Relaxed surfaces of PrClO4B2 (P21)

Miller indices refer to the conventional cell with roughly a = 4.2 Å, b = 16.1 Å, c = 6.5 Å, beta = 107.6°. A slab's termination, or an adsorbate's site, needn't be the most stable one. Unless it was free, the lattice is the bulk crystal's, which may come from another functional.

A (010) slab (8 B, 4 Cl, 16 O and 4 Pr atoms), relaxed in r2SCAN+rVV10 with the first 15 atoms held:
32
Lattice="4.1935 0 0 -1.9734 6.2266 0 0 0 30.9645" pbc="T T F"
B 2.917 3.914 12.616
O 1.544 3.998 12.841
O 3.235 0.199 12.931
O -0.56 5.029 12.997
B 0.826 5.178 12.985
Pr 1.063 1.467 13.091
Cl 3.184 2.293 15.103
Cl 1.093 5.027 15.861
Pr -1.14 3.829 17.654
O 1.019 2.567 17.79
B 0.575 1.331 17.927
O 1.298 0.149 17.98
O 3.394 1.201 18.101
B 2.66 0.045 18.264
O 1.103 5.129 18.834
Cl 1.242 1.629 7.715
Pr 3.408 2.453 9.61
O -1.131 5.128 9.737
O 1.229 3.754 9.813
B 1.678 4.99 9.775
O 0.959 6.174 9.813
B 1.564 0.028 10.07
O 1.12 1.113 10.717
O -0.827 2.806 12.011
O 3.054 3.442 20.061
B -0.695 2.36 20.711
O 0.68 2.273 20.944
B 1.402 1.093 21.04
O -1.015 6.081 21.017
O 2.784 1.243 21.093
Pr 1.171 4.771 21.213
Cl -0.986 3.929 23.091

A (101) slab (32 B, 16 Cl, 64 O and 16 Pr atoms), relaxed in r2SCAN+rVV10 with the first 56 atoms held:
128
Lattice="8.7637 0 0 0 16.1629 0 0 0 27.1544" pbc="T T F"
O 4.705 13.797 11.529
Cl 2.34 16.059 11.494
O 7.956 2.773 11.625
B 2.133 5.491 11.73
Pr 2.29 10.528 11.693
B 7.653 11.138 11.656
Pr 5.518 5.965 11.79
B 6.049 13.941 11.849
Cl 5.754 0.654 11.932
B 0.54 2.72 11.943
O 5.819 3.627 12.011
O 2.571 12.99 11.972
O 3.241 4.908 12.203
Cl 0.059 8.736 12.243
B 5.272 10.801 12.232
O 8.757 11.709 12.164
B 8.528 5.859 12.326
B 3.68 13.572 12.445
Pr 0.295 14.046 12.385
Pr 3.523 2.447 12.482
B 6.924 3.057 12.519
O 1.107 5.716 12.646
O 6.62 10.855 12.55
Cl 3.473 7.977 12.681
O 6.629 13.886 13.037
O 1.107 2.583 13.128
O 4.397 10.975 13.3
O 7.658 5.871 13.415
O 3.967 13.952 13.739
O 7.228 2.894 13.854
O 1.755 10.665 14.027
O 4.997 5.805 14.118
O 1.754 13.797 14.509
Cl 8.153 16.059 14.473
O 5.006 2.773 14.604
B 4.702 11.138 14.635
B 7.946 5.491 14.71
Pr 8.103 10.528 14.672
Pr 2.567 5.965 14.769
B 3.098 13.941 14.828
Cl 2.803 0.654 14.912
B 6.353 2.72 14.922
O 2.868 3.627 14.991
O 8.384 12.99 14.952
O 5.806 11.709 15.143
O 0.291 4.908 15.182
Cl 5.872 8.736 15.222
B 2.321 10.801 15.212
B 5.577 5.859 15.305
B 0.729 13.572 15.424
Pr 6.107 14.046 15.365
Pr 0.572 2.447 15.462
B 3.973 3.057 15.499
O 3.669 10.855 15.53
O 6.92 5.716 15.625
Cl 0.522 7.977 15.661
O 1.224 12.947 8.046
O 1.903 5.936 8.129
O 7.469 10.51 8.052
O 4.405 3.599 8.178
Cl 4.719 0.062 8.379
O 2.17 2.885 8.648
O 7.733 13.491 8.593
B 1.682 11.821 8.741
B 4.884 4.728 8.843
Pr 5.248 10.575 8.878
B 0.285 13.561 8.934
B 3.481 2.925 9.032
Pr 8.484 5.849 8.958
Cl 8.346 0.509 9.087
O 8.684 3.564 9.092
B 8.146 10.796 9.131
O 2.983 11.772 9.083
O 5.456 13.012 9.056
O 6.191 4.794 9.162
B 2.622 5.844 9.221
Cl 3.027 8.779 9.322
O 0.769 10.954 9.33
O 4 5.635 9.421
B 6.648 13.518 9.434
B 1.098 3.03 9.494
Pr 3.301 14.131 9.525
Pr 6.45 2.324 9.625
Cl 6.398 7.907 9.615
O 0.852 13.969 10.078
O 4.025 2.533 10.193
O 7.362 10.953 10.321
O 1.852 5.853 10.433
O 6.909 13.95 10.752
O 1.397 2.854 10.862
O 4.683 10.685 11.066
O 7.92 5.785 11.16
O 3.705 13.866 15.995
O 6.942 2.603 16.088
O 1.464 10.935 16.292
O 4.716 5.869 16.402
O 1.01 13.935 16.721
O 4.263 2.871 16.833
O 7.6 10.614 16.962
O 2.01 5.887 17.076
Pr 5.176 10.405 17.53
Cl 5.228 15.988 17.539
Pr 8.324 6.05 17.629
B 4.977 5.437 17.721
B 1.764 11.112 17.661
O 7.625 13.717 17.734
Cl 8.599 0.698 17.832
O 2.093 2.873 17.824
B 0.239 13.926 17.933
B 3.479 2.714 18.023
O 5.435 12.875 17.993
O 8.642 3.691 18.071
O 6.17 4.931 18.098
Cl 3.28 8.591 18.068
B 8.145 11.007 18.122
O 2.942 11.646 18.062
B 2.576 5.479 18.22
Pr 3.142 13.931 18.197
Pr 6.378 2.493 18.276
B 6.741 12.809 18.311
B 1.18 3.739 18.413
O 0.691 10.966 18.506
O 3.892 5.409 18.561
Cl 6.906 8.144 18.775
O 7.22 11.681 18.976
O 0.959 14.017 19.025
O 4.157 2.429 19.103
O 1.638 4.866 19.109

A (021) slab (24 B, 12 Cl, 48 O and 12 Pr atoms), relaxed in r2SCAN+rVV10 with the first 38 atoms held:
96
Lattice="4.1935 0 0 0.2467 20.404 0 0 0 29.8276" pbc="T T F"
B 3.618 3.435 11.974
O 0.799 3.376 12.183
O 3.053 11.01 12.15
Cl 1.127 6.615 12.717
O 1.103 13.061 12.712
B 0.696 0.641 12.887
O 2.896 4.114 12.942
O 3.518 0.514 13.091
Cl 1.21 18.086 13.12
B 1.534 3.953 13.198
O 3.518 14.498 13.178
B 0.687 14.21 13.269
Pr 1.157 10.983 13.846
O 1.414 1.02 14.002
B 2.8 1.12 14.113
O 1.421 15.044 14.085
B 2.795 15.261 14.082
Cl 3.23 8.885 14.42
O 1.117 4.198 14.451
Pr 3.36 5.927 14.76
O 3.178 11.884 14.753
O 3.239 16.124 14.978
O 3.235 1.925 15.069
Cl 3.313 19.154 15.749
O 1.201 6.589 15.843
B 3.614 12.602 15.774
O 0.807 12.684 15.899
Pr 1.08 17.002 15.894
Pr 1.063 2.572 16.17
O 3.361 4.219 16.577
O 2.896 13.436 16.621
B 1.524 13.665 16.55
B 1.645 7.235 16.906
O 3.019 7.177 17.115
O 1.08 14.81 17.083
Cl 3.347 10.416 17.65
O 3.323 16.861 17.645
B 2.917 4.441 17.82
Cl 0.997 6.692 6.915
Cl 3.148 15.131 7.832
O 0.39 1.112 7.915
O 3.069 9.66 7.868
O 1.274 11.196 7.992
B 2.597 10.852 8.166
O 1.324 17.066 8.244
B 3.596 0.618 8.492
B 2.595 16.676 8.473
Pr 3.11 7.591 8.568
Cl 3.139 4.225 8.66
O 3.358 11.851 8.812
B 0.555 11.828 8.945
O 3.405 17.514 9.198
B 0.598 17.728 9.204
O 2.67 0.335 9.312
O 0.954 7.99 9.804
Pr 1.204 2.413 9.85
O 0.99 12.423 10.072
O 0.997 18.643 10.09
B 1.381 8.794 10.77
Cl 1.207 15.421 10.838
O 2.764 8.946 10.865
O 3.209 2.646 10.998
Pr 3.036 13.177 11.005
Pr 3.064 19.175 11.237
O 1.127 0.507 11.618
O 0.662 9.628 11.628
B 3.49 9.879 11.565
O 0.926 7.928 17.863
B 3.743 7.875 18.048
Cl 3.218 1.624 18.129
O 1.551 4.287 18.065
O 1.526 18.27 18.108
B 2.894 17.989 18.198
O 3.647 4.917 18.903
O 3.621 18.897 18.942
B 0.801 19.089 18.949
Pr 3.431 14.738 18.951
B 0.83 4.842 19.138
Cl 1.248 12.521 19.063
O 3.308 8.177 19.294
Pr 1.293 9.694 19.736
O 1.274 15.572 19.801
O 1.238 20.025 19.779
O 1.282 5.373 20.255
Pr 3.027 0.238 20.803
B 1.689 16.418 20.758
O 3.076 16.537 20.835
O 3.358 10.794 20.86
Pr 3.213 6.692 20.988
B 3.358 12.081 20.972
O 3.354 13.321 21.093
O 1.265 7.927 21.251
B 3.827 17.532 21.485
O 0.97 17.219 21.585
Cl 0.939 1.991 21.796
O 3.374 18.72 21.869

A (12-1) slab (24 B, 12 Cl, 48 O and 12 Pr atoms), relaxed in r2SCAN+rVV10 with the first 39 atoms held:
96
Lattice="6.6106 0 0 -2.8167 17.9902 0 0 0 27.635" pbc="T T F"
B 4.73 5.122 11.664
O 1.442 7.122 11.788
O 3.218 13.736 11.798
B 0.441 16.768 11.783
O -0.546 4.842 11.866
O -0.465 15.896 12.241
O 1.732 16.978 12.22
Cl -1.308 11.028 12.513
O 3.793 5.294 12.612
O -0.755 7.77 12.654
O 1.034 13.093 12.68
B 2.347 13.215 12.742
B 0.536 7.297 12.758
O 1.351 4.013 12.855
B 0.038 4.136 12.913
Cl 1.973 9.88 13.134
B 2.338 16.416 13.343
O 3.66 16.371 13.311
Cl 1.821 0.662 13.59
Pr 3.463 7.317 13.796
O -1.408 13.688 13.841
O 5.779 3.711 13.904
O 2.931 12.822 13.943
O 0.917 6.919 14.043
Pr 3.224 3.235 14.136
O 1.468 15.816 14.244
B 4.267 12.835 14.287
Pr -1.078 15.865 14.709
Pr 0.57 11.892 14.828
Cl 5.102 0.877 14.877
O 5.336 6.524 15.053
B 0.047 6.577 15.069
B -0.473 3.387 15.213
O 2.85 5.388 15.337
O 4.626 12.001 15.347
B 1.85 15.034 15.331
O 0.863 3.108 15.414
O 0.944 14.162 15.79
O 3.141 15.243 15.769
Cl 2.509 4.806 7.649
B 3.191 6.398 8.337
O 4.545 6.453 8.282
O 2.354 7.167 8.994
O -0.095 5.623 9.326
B 5.226 5.808 9.292
Cl 0.929 11.656 9.684
O 5.076 0.244 9.846
Cl 0.923 2.224 10.153
Pr 1.739 8.979 10.329
O 3.827 15.358 10.295
O 4.339 5.349 10.352
B 4.003 0.524 10.472
Pr 1.662 5.002 10.494
O -0.515 8.671 10.452
O 1.43 14.755 10.515
B 2.738 14.644 10.762
O 0.082 17.709 10.79
Pr -2.496 17.488 11.071
Pr -0.591 13.682 11.191
Cl 4.037 2.224 11.425
B 5.255 8.313 11.414
O 3.901 8.259 11.527
O 5.179 3.588 16.157
O 0.643 6.004 16.195
Cl 0.132 9.248 16.152
O 2.448 11.419 16.241
B 1.92 5.485 16.303
B 3.775 11.475 16.279
B 1.374 2.298 16.515
O 2.735 2.273 16.503
Cl 3.25 8.091 16.793
B 3.759 14.871 16.974
O -1.516 15.016 16.956
Pr 4.876 5.723 17.186
O 0.504 1.74 17.371
Pr 4.829 1.525 17.453
O 4.33 10.989 17.457
O -0.012 11.856 17.491
O 2.228 5.041 17.617
Cl 0.909 16.915 17.898
B -1.008 11.075 17.973
O 2.969 14.387 17.974
Pr 0.254 14.026 18.215
Pr 1.98 10.369 18.309
O -0.055 4.856 18.535
B 1.224 4.675 18.553
B 3.455 13.33 18.87
O -0.714 10.211 19.034
O -1.844 13.286 19.145
O 2.378 12.532 19.184
O 4.028 2.751 19.419
B 4.912 9.29 19.443
B 2.938 3.325 19.535
Cl -0.939 7.587 19.576
O 1.838 3.968 19.667
O 3.659 9.469 19.68
